Relaxed structures: I-42d ZnSiAs2(101) on Pm-3m BaSnO3(100)

2 cells of ZnSiAs2(101) on 4 of BaSnO3(100), with [010] along [011]; the film is strained by +4.3% and −4.8% in the plane and −0.3% along its normal. The learned potential PET-MAD placed the film on the substrate, for up to three pairs of terminations. DFT then relaxed up to 6 Å on each side of the interface, with the rest of the substrate held and the rest of the film rigid, and the same atoms of each slab alone.

The interface (40 As, 20 Ba, 60 O, 20 Si, 20 Sn and 20 Zn atoms), relaxed in r2SCAN+rVV10:
180
Lattice="4.1233 4.1233 0 -8.2465 8.2465 0 0 0 60.48" pbc="T T F"
O 2.059 2.06 7.548
O -2.065 6.183 7.548
O 2.059 6.183 7.548
O -2.065 10.307 7.548
Ba -4.122 4.122 7.672
Ba 0.001 4.122 7.672
Ba -8.245 8.245 7.672
Ba -4.122 8.245 7.672
O 0 2.06 9.608
Sn 2.06 2.059 9.587
O -2.061 4.122 9.609
O 2.062 4.122 9.609
O -4.123 6.183 9.608
Sn -2.063 6.183 9.587
O 0 6.183 9.608
Sn 2.061 6.183 9.587
O -6.184 8.245 9.609
O -2.061 8.245 9.609
O -4.123 10.306 9.608
Sn -2.063 10.306 9.587
O -2.063 2.062 11.658
O 2.061 2.062 11.658
Ba -0.003 4.12 11.687
Ba 4.121 4.12 11.687
O -6.186 6.185 11.658
O -2.063 6.185 11.658
Ba -4.126 8.244 11.687
Ba -0.002 8.244 11.687
Sn -2.062 2.062 13.721
O 0 2.062 13.721
Sn 2.062 2.062 13.721
O -2.062 4.123 13.721
O 2.062 4.123 13.721
Sn -6.185 6.185 13.721
O -4.123 6.185 13.721
Sn -2.062 6.185 13.721
O 0 6.185 13.721
O -6.185 8.246 13.721
O -2.062 8.246 13.721
O -4.123 10.308 13.721
Ba 0 0 15.783
O -2.062 2.062 15.783
O 2.062 2.062 15.783
Ba -4.123 4.123 15.783
Ba 0 4.123 15.783
O -6.185 6.185 15.783
O -2.062 6.185 15.783
Ba -4.123 8.246 15.783
Sn -2.062 2.062 17.844
O 0 2.062 17.844
Sn 2.062 2.062 17.844
O -2.062 4.123 17.844
O 2.062 4.123 17.844
Sn -6.185 6.185 17.844
O -4.123 6.185 17.844
Sn -2.062 6.185 17.844
O 0 6.185 17.844
O -6.185 8.246 17.844
O -2.062 8.246 17.844
O -4.123 10.308 17.844
Ba 0 0 19.906
O -2.062 2.062 19.906
O 2.062 2.062 19.906
Ba -4.123 4.123 19.906
Ba 0 4.123 19.906
O -6.185 6.185 19.906
O -2.062 6.185 19.906
Ba -4.123 8.246 19.906
Sn -2.058 2.069 21.937
O -2.031 4.122 21.933
O 0.016 6.167 21.916
O -6.175 8.254 21.944
O -4.102 10.303 21.934
O 0.02 2.053 21.988
O 2.077 4.119 21.987
Sn -6.152 6.186 22.005
O -4.094 6.201 21.997
Sn -2.034 6.182 21.985
O -2.026 8.246 22.023
Sn -6.16 10.303 21.966
Ba -8.176 8.191 23.886
O -2.106 2.122 23.966
Ba 0.001 4.116 24.016
Ba -4.107 4.169 24.042
O -1.939 6.074 24.059
O -6.199 6.272 24.083
Ba -4.058 8.27 24.1
O -6.083 10.307 24.065
O -0.036 1.82 25.85
O -3.986 6.205 25.845
O -1.983 8.29 25.9
O 0.05 6.085 26.023
Sn 2.037 6.159 25.957
Sn -6.17 10.289 26.121
O 2.228 4.143 26.164
Sn -1.981 6.28 26.158
O -6.268 8.237 26.211
Sn -5.964 6.134 26.301
O -4.085 10.432 26.269
O -1.974 4.025 26.36
Zn -4.048 12.278 26.976
As 0.71 2.867 28.342
Zn -1.579 3.888 28.321
As -2.246 6.144 28.868
Si -4.66 6.432 29.168
As 0.098 0.546 29.26
Si 1.919 4.235 29.871
As -4.556 8.743 29.854
As 1.453 6.533 30.006
Si -0.784 6.94 30.615
Si -6.551 8.982 30.977
As -4.99 5.094 31.16
As 1.277 2.943 31.7
Zn -1.179 3.2 31.944
Zn -3.192 9.235 31.868
As -1.263 5.592 32.542
As -7.336 7.513 32.631
Zn -3.637 5.698 33.178
Zn 2.769 3.687 33.411
As -1.782 1.845 33.923
As -3.843 8.03 33.923
Si 0.068 6.163 34.48
Si -6.117 8.225 34.48
As 1.86 2.214 35.101
As -0.201 8.399 35.101
Si -0.373 2.478 35.722
Si -2.435 8.663 35.722
As -0.556 4.754 36.279
As -6.741 6.816 36.279
Zn -2.88 4.954 36.966
Zn -4.942 11.139 36.966
As -0.923 1.13 37.581
As -2.984 7.315 37.581
Zn 0.84 5.364 38.199
Zn -5.345 7.425 38.199
As -3.499 3.563 38.886
As -5.561 9.748 38.886
Si 0.412 1.696 39.442
Si -1.65 7.881 39.442
As 0.142 3.931 40.063
As -1.919 10.116 40.063
Si -2.091 4.196 40.684
Si -4.152 10.381 40.684
As -0.212 0.287 41.241
As -2.274 6.472 41.241
Zn 1.587 4.61 41.928
Zn -4.598 6.672 41.928
As -2.64 2.848 42.543
As -4.702 9.033 42.543
Zn -0.877 7.081 43.161
Zn -7.062 9.143 43.161
As 0.968 3.219 43.848
As -5.217 5.28 43.848
Si -1.306 3.414 44.404
Si -3.367 9.599 44.404
As -1.575 5.649 45.025
As -3.637 11.834 45.025
Si 2.376 3.852 45.646
Si -3.809 5.914 45.646
As -1.93 2.004 46.203
As -3.992 8.189 46.203
Zn -0.13 6.328 46.89
Zn -6.315 8.39 46.89
As 1.785 2.507 47.469
As -4.383 4.592 47.52
Zn -2.631 8.858 48.129
Zn -0.55 2.562 48.16
As -0.831 4.916 48.784
As -7.004 7.066 48.796
Si 3.057 3.109 49.34
Si -3.088 5.224 49.414
As -3.405 7.469 50.005
Si 0.752 5.917 50.117
As 2.93 5.31 50.15
Si -5.68 7.756 50.662
As -6.112 10.067 51.126
As -3.532 3.798 51.253
Zn -1.737 8.565 51.406
Zn -4.028 10.401 52.1
As -5.938 6.54 52.665

The strained slab of I-42d ZnSiAs2(101) alone (40 As, 20 Si and 20 Zn atoms), relaxed in r2SCAN+rVV10:
80
Lattice="4.1233 4.1233 0 -8.2465 8.2465 0 0 0 38.4" pbc="T T F"
As 1.059 4.019 6.579
Zn 0.779 1.803 7.137
Zn -1.027 4.096 7.857
As -1.707 6.418 8.023
As -7.82 7.969 8.141
Si 2.239 4.273 8.602
As -4.33 8.749 9.104
As -2.155 2.429 9.236
Si -3.682 6.582 9.207
Si -0.269 6.865 9.846
Si -6.532 8.899 9.92
As 1.547 2.954 10.466
As -4.721 4.989 10.481
Zn -0.781 3.194 11.133
Zn -2.956 9.409 11.093
As -0.905 5.577 11.73
As -7.133 7.625 11.788
Zn 2.879 3.645 12.381
Zn -3.269 5.716 12.386
As -1.475 1.851 13.062
As -3.536 8.036 13.062
Si 0.375 6.169 13.618
Si -5.81 8.23 13.618
As 2.167 2.219 14.239
As -4.018 4.281 14.239
Si -0.066 2.484 14.86
Si -2.128 8.669 14.86
As -0.249 4.759 15.417
As -6.434 6.821 15.417
Zn -2.573 4.96 16.104
Zn -4.635 11.145 16.104
As -0.616 1.136 16.72
As -2.677 7.321 16.72
Zn 1.147 5.369 17.337
Zn -5.038 7.431 17.337
As -3.192 3.568 18.024
As -5.254 9.753 18.024
Si 0.719 1.702 18.581
Si -1.343 7.886 18.581
As 0.449 3.937 19.201
As -5.736 5.999 19.201
Si -1.784 4.202 19.822
Si -3.846 10.386 19.822
As 0.095 0.292 20.38
As -1.967 6.477 20.38
Zn 1.894 4.616 21.066
Zn -4.291 6.677 21.066
As -2.333 2.853 21.682
As -4.395 9.038 21.682
Zn -0.571 7.087 22.299
Zn -6.755 9.149 22.299
As 1.275 3.224 22.986
As -4.91 5.286 22.986
Si -0.999 3.419 23.543
Si -3.061 9.604 23.543
As -1.268 5.655 24.163
As -7.453 7.716 24.163
Si 2.683 3.857 24.784
Si -3.502 5.919 24.784
As -1.623 2.01 25.341
As -3.685 8.195 25.341
Zn 0.177 6.333 26.028
Zn -6.008 8.395 26.028
As 2.092 2.512 26.607
As -4.076 4.598 26.659
Zn -0.243 2.568 27.298
Zn -2.324 8.863 27.267
As -0.524 4.922 27.922
As -6.697 7.071 27.934
Si -4.882 11.361 28.478
Si -2.781 5.23 28.553
As -3.098 7.475 29.143
As -0.886 1.193 29.289
Si 1.059 5.923 29.256
Si -5.373 7.761 29.801
As -5.805 10.072 30.264
As -3.225 3.804 30.391
Zn -1.43 8.571 30.544
Zn -3.721 10.406 31.238
As -5.631 6.546 31.803

The interface (40 As, 20 Ba, 60 O, 20 Si, 20 Sn and 20 Zn atoms), relaxed in r2SCAN+rVV10:
180
Lattice="4.1233 4.1233 0 -8.2465 8.2465 0 0 0 60.48" pbc="T T F"
O -0.001 2.059 7.323
Sn 2.06 2.06 7.341
O -2.059 4.122 7.323
O 2.064 4.122 7.323
O -4.124 6.182 7.323
Sn -2.063 6.184 7.341
O -0.001 6.182 7.323
Sn 2.06 6.184 7.341
O -6.182 8.245 7.323
O -2.059 8.245 7.323
O -4.124 10.306 7.323
Sn -2.063 10.307 7.341
Ba -0.002 4.12 9.314
Ba -4.125 8.243 9.314
Ba -0.002 8.243 9.314
Ba -4.125 12.366 9.314
O 2.062 2.061 9.368
O -2.062 6.184 9.368
O 2.062 6.184 9.368
O -2.062 10.307 9.368
O 0.001 2.061 11.424
O -2.059 4.122 11.424
O 2.064 4.122 11.424
O -4.122 6.184 11.424
Sn -2.061 6.183 11.43
O 0.001 6.184 11.424
Sn 2.062 6.183 11.43
O -6.183 8.245 11.424
O -2.059 8.245 11.424
Sn -6.184 10.306 11.43
O -4.123 10.308 11.424
Sn -2.061 10.306 11.43
Ba 0 0 13.484
O -2.062 2.062 13.484
O 2.062 2.062 13.484
Ba -4.123 4.123 13.484
Ba 0 4.123 13.484
O -6.185 6.185 13.484
O -2.062 6.185 13.484
Ba -4.123 8.246 13.484
Sn -2.062 2.062 15.546
O 0 2.062 15.546
Sn 2.062 2.062 15.546
O -2.062 4.123 15.546
O 2.062 4.123 15.546
Sn -6.185 6.185 15.546
O -4.123 6.185 15.546
Sn -2.062 6.185 15.546
O 0 6.185 15.546
O -6.185 8.246 15.546
O -2.062 8.246 15.546
O -4.123 10.308 15.546
Ba 0 0 17.607
O -2.062 2.062 17.607
O 2.062 2.062 17.607
Ba -4.123 4.123 17.607
Ba 0 4.123 17.607
O -6.185 6.185 17.607
O -2.062 6.185 17.607
Ba -4.123 8.246 17.607
Sn -2.062 2.062 19.669
O 0 2.062 19.669
Sn 2.062 2.062 19.669
O -2.062 4.123 19.669
O 2.062 4.123 19.669
Sn -6.185 6.185 19.669
O -4.123 6.185 19.669
Sn -2.062 6.185 19.669
O 0 6.185 19.669
O -6.185 8.246 19.669
O -2.062 8.246 19.669
O -4.123 10.308 19.669
O 2.064 2.09 21.735
Ba 0.001 4.124 21.706
O 2.093 6.116 21.736
O -2.073 6.228 21.704
Ba -8.243 8.243 21.711
Ba -4.125 8.246 21.714
Ba -0.008 8.249 21.711
O -2.091 10.31 21.738
O -2.055 4.138 23.635
O -0.01 6.179 23.729
O 0.026 2.042 23.829
Sn -2.067 2.072 23.795
O -4.129 6.184 23.756
Sn -2.072 6.183 23.765
O -2.079 8.243 23.784
O -6.168 8.256 23.773
Sn -6.183 10.299 23.812
O -4.146 10.308 23.839
Sn -2.059 10.299 23.812
O 2.058 4.099 23.914
Ba -0.138 4.193 25.703
Ba -8.168 8.199 25.734
O -2.106 2.29 25.77
O -2.074 6.142 25.802
O -6.172 6.198 25.829
Ba -4.058 8.149 25.783
Ba -0.001 8.223 25.777
O -6.178 10.129 25.979
Zn 1.957 2.186 27.864
As 2.109 4.56 28.214
Zn 0.058 4.633 29.429
As -0.595 6.965 29.415
As -6.692 8.608 29.467
Si 3.402 4.809 30.077
As -3.204 9.345 30.418
Si -2.595 7.17 30.557
As -1.05 2.955 30.695
Si -3.281 3.318 31.249
Si -5.41 9.498 31.24
As 2.697 3.508 31.913
As -3.609 5.573 31.853
Zn 0.361 3.784 32.536
Zn -1.853 9.985 32.453
As 0.184 6.158 33.122
As -5.992 8.209 33.128
Zn -0.084 0.103 33.788
Zn -2.175 6.299 33.771
As -0.368 2.434 34.442
As -2.43 8.619 34.442
Si 1.481 6.752 34.998
Si -4.704 8.814 34.998
As -2.911 4.864 35.619
As -4.973 11.049 35.619
Si 1.04 3.067 36.24
Si -1.021 9.252 36.24
As 0.857 5.343 36.797
As -5.328 7.404 36.797
Zn -1.467 5.543 37.484
Zn -3.528 11.728 37.484
As 0.491 1.719 38.1
As -1.571 7.904 38.1
Zn 2.253 5.952 38.717
Zn -3.931 8.014 38.717
As -2.086 4.151 39.404
As -4.147 10.336 39.404
Si 1.825 2.285 39.961
Si -0.236 8.47 39.961
As 1.556 4.52 40.581
As -4.629 6.582 40.581
Si -0.677 4.785 41.202
Si -2.739 10.97 41.202
As -0.861 7.06 41.76
As -7.045 9.122 41.76
Zn 3.001 5.199 42.446
Zn -3.184 7.261 42.446
As -1.227 3.437 43.062
As -3.289 9.621 43.062
Zn 0.536 7.67 43.679
Zn -5.649 9.732 43.679
As 2.381 3.808 44.366
As -3.804 5.869 44.366
Si 0.108 4.002 44.923
Si -1.954 10.187 44.923
As -0.162 6.238 45.543
As -6.347 8.3 45.543
Si 3.79 4.441 46.164
Si -2.395 6.502 46.164
As -0.517 2.593 46.722
As -2.578 8.778 46.722
Zn 1.283 6.917 47.408
Zn -4.902 8.978 47.408
As -2.97 5.181 48.039
As -5.048 11.342 47.987
Zn -1.218 9.446 48.647
Zn 0.864 3.151 48.678
As 0.583 5.505 49.302
As -5.591 7.654 49.314
Si -1.675 5.813 49.933
Si -3.776 11.944 49.858
As -1.991 8.058 50.523
Si -1.958 2.383 50.636
As 0.22 1.776 50.669
Si -4.266 8.344 51.181
As -4.699 10.656 51.644
As -2.119 4.387 51.771
Zn -4.446 5.031 51.924
Zn -6.738 6.866 52.618
As -4.525 7.129 53.183
